Relaxed crystal structures

SrGeO3 (Pm-3m), relaxed in r2SCAN+rVV10:
{"group": "Pm-3m", "cell": {"a": 3.793}, "sites": [["Sr", "1a", 0, 0, 0], ["Ge", "1b", 0.5, 0.5, 0.5], ["O", "3c", 0, 0.5, 0.5]]}

CaGeO3 (Pm-3m), relaxed in r2SCAN+rVV10:
{"group": "Pm-3m", "cell": {"a": 3.724}, "sites": [["Ca", "1a", 0, 0, 0], ["Ge", "1b", 0.5, 0.5, 0.5], ["O", "3c", 0, 0.5, 0.5]]}

TlCdF3 (Pm-3m), relaxed in r2SCAN+rVV10:
{"group": "Pm-3m", "cell": {"a": 4.383}, "sites": [["Tl", "1a", 0, 0, 0], ["Cd", "1b", 0.5, 0.5, 0.5], ["F", "3c", 0, 0.5, 0.5]]}

AgMgF3 (Pm-3m), relaxed in r2SCAN+rVV10:
{"group": "Pm-3m", "cell": {"a": 3.891}, "sites": [["Ag", "1a", 0, 0, 0], ["Mg", "1b", 0.5, 0.5, 0.5], ["F", "3c", 0, 0.5, 0.5]]}

MgInF3 (Pm-3m), relaxed in r2SCAN+rVV10:
{"group": "Pm-3m", "cell": {"a": 4.053}, "sites": [["In", "1a", 0, 0, 0], ["Mg", "1b", 0.5, 0.5, 0.5], ["F", "3c", 0, 0.5, 0.5]]}

Mg3AsN (Pm-3m), relaxed in r2SCAN+rVV10:
{"group": "Pm-3m", "cell": {"a": 4.195}, "sites": [["As", "1a", 0, 0, 0], ["N", "1b", 0.5, 0.5, 0.5], ["Mg", "3c", 0, 0.5, 0.5]]}

Mg3PN (Pm-3m), relaxed in r2SCAN+rVV10:
{"group": "Pm-3m", "cell": {"a": 4.144}, "sites": [["P", "1a", 0, 0, 0], ["N", "1b", 0.5, 0.5, 0.5], ["Mg", "3c", 0, 0.5, 0.5]]}

Li3TeF (Pm-3m), relaxed in r2SCAN+rVV10:
{"group": "Pm-3m", "cell": {"a": 4.177}, "sites": [["Te", "1a", 0, 0, 0], ["F", "1b", 0.5, 0.5, 0.5], ["Li", "3c", 0, 0.5, 0.5]]}
